Relaxed surfaces of Ca2InN (Cmcm)

Miller indices refer to the conventional cell with roughly a = 3.5 Å, b = 20.2 Å, c = 5.0 Å. A slab's termination, or an adsorbate's site, needn't be the most stable one. Unless it was free, the lattice is the bulk crystal's, which may come from another functional.

A (150) slab (12 Ca, 6 In and 6 N atoms), relaxed in RPBE with the first 8 atoms held:
24
Lattice="5.0722 0 0 0 13.6637 0 0 0 21.4862" pbc="T T F"
In 1.268 2.82 10.208
Ca 3.804 0.344 10.427
Ca 1.268 11.338 10.48
N 1.268 8.913 10.743
N 3.804 11.646 10.743
Ca 3.804 9.222 11.006
Ca 1.268 6.552 11.059
In 3.804 4.076 11.278
Ca 1.268 13.561 7.624
Ca 3.804 2.584 7.817
In 1.268 4.916 7.783
N 3.804 0.359 8.033
N 1.268 11.286 8.131
Ca 3.804 11.613 8.215
Ca 1.268 8.937 8.38
In 3.804 6.33 8.597
In 1.268 0.565 12.889
Ca 3.804 11.622 13.106
Ca 1.268 8.947 13.271
N 3.804 9.273 13.355
N 1.268 6.537 13.453
In 3.804 1.98 13.703
Ca 1.268 4.312 13.669
Ca 3.804 6.999 13.862

A (150) slab with O added as an adsorbate (12 Ca, 6 In, 6 N and 1 O atoms), relaxed in RPBE with the first 13 atoms held:
25
Lattice="5.0722 0 0 0 13.6637 0 0 0 21.4862" pbc="T T F"
Ca 1.268 13.561 6.374
In 1.268 4.916 6.533
Ca 3.804 2.584 6.567
N 3.804 0.359 6.783
N 1.268 11.286 6.881
Ca 3.804 11.613 6.965
Ca 1.268 8.937 7.13
In 3.804 6.33 7.347
In 1.268 2.82 8.958
Ca 3.804 0.344 9.177
Ca 1.268 11.338 9.23
N 1.268 8.913 9.493
N 3.804 11.646 9.493
Ca 3.804 9.213 9.746
In 3.804 4.264 9.878
Ca 1.268 6.663 9.944
In 1.268 0.37 11.706
Ca 3.804 11.603 11.876
O 1.268 11.874 11.918
Ca 1.268 9.251 12.046
N 3.804 9.25 12.065
N 1.268 6.586 12.302
In 3.804 2.014 12.374
Ca 1.268 4.398 12.468
Ca 3.804 7.103 12.696
